Relaxed surfaces of GaGeZn2I3 (Pmm2)

Miller indices refer to the conventional cell with roughly a = 4.1 Å, b = 8.3 Å, c = 6.2 Å. A slab's termination, or an adsorbate's site, needn't be the most stable one. Unless it was free, the lattice is the bulk crystal's, which may come from another functional.

A (001) slab (6 Ga, 6 Ge, 18 I and 12 Zn atoms), relaxed in r2SCAN with the first 24 atoms held:
42
Lattice="8.4862 0 0 4.2431 8.6868 0 0 0 32.604" pbc="T T F"
Ga 0 0 11.447
Ga 4.243 0 11.447
I 4.243 2.188 13.248
I 8.486 2.188 13.248
I 4.243 6.499 13.248
I 8.486 6.499 13.248
Zn 2.122 1.962 15.045
Zn 6.365 1.962 15.045
Zn 6.365 6.724 15.045
Zn 10.608 6.724 15.045
I 2.122 4.343 16.227
I 6.365 4.343 16.227
Ge 2.122 0 16.407
Ge 6.365 0 16.407
Ga 0 0 17.555
Ga 4.243 0 17.555
I 4.243 2.188 19.356
I 8.486 2.188 19.356
I 4.243 6.499 19.356
I 8.486 6.499 19.356
Zn 2.122 1.962 21.153
Zn 6.365 1.962 21.153
Zn 6.365 6.724 21.153
Zn 10.608 6.724 21.153
I 4.243 2.139 6.954
I 4.243 6.548 6.954
Zn 2.59 1.962 9.016
Zn 5.896 1.962 9.016
Zn 5.896 6.724 9.016
Zn 11.076 6.724 9.016
I 6.483 4.343 9.933
I 10.489 4.343 9.933
Ge 2.122 0 10.271
Ge 6.365 0 10.271
I 6.368 4.343 22.322
I 10.604 4.343 22.322
Ge 2.122 0 22.516
Ge 6.365 0 22.516
Ga 8.486 0.167 23.732
Ga 8.486 8.52 23.732
I 8.486 0.923 26.109
I 8.486 7.763 26.109

A (011) slab (3 Ga, 3 Ge, 9 I and 6 Zn atoms), relaxed in r2SCAN with the first 7 atoms held:
21
Lattice="4.2431 0 0 0 10.6192 0 0 0 28.072" pbc="T T F"
I 2.122 6.289 12.136
Zn 2.122 3.661 12.539
I 0 9.852 13.456
Zn 2.122 0.451 14.796
Ge 2.122 2.84 14.782
Ga 0 3.5 15.721
I 0 6.326 15.936
I 2.122 1.986 6.003
Zn 2.122 0.45 7.855
I 0 6.323 8.368
Zn 2.122 7.362 9.6
Ge 2.122 9.781 9.821
Ga 0 10.536 10.693
I 0 2.773 10.976
I 2.122 9.832 17.166
Zn 2.122 7.213 17.519
I 0 2.657 18.617
Zn 2.122 4.219 19.239
Ge 2.122 6.477 19.822
Ga 0 7.38 20.484
I 0 9.622 21.607
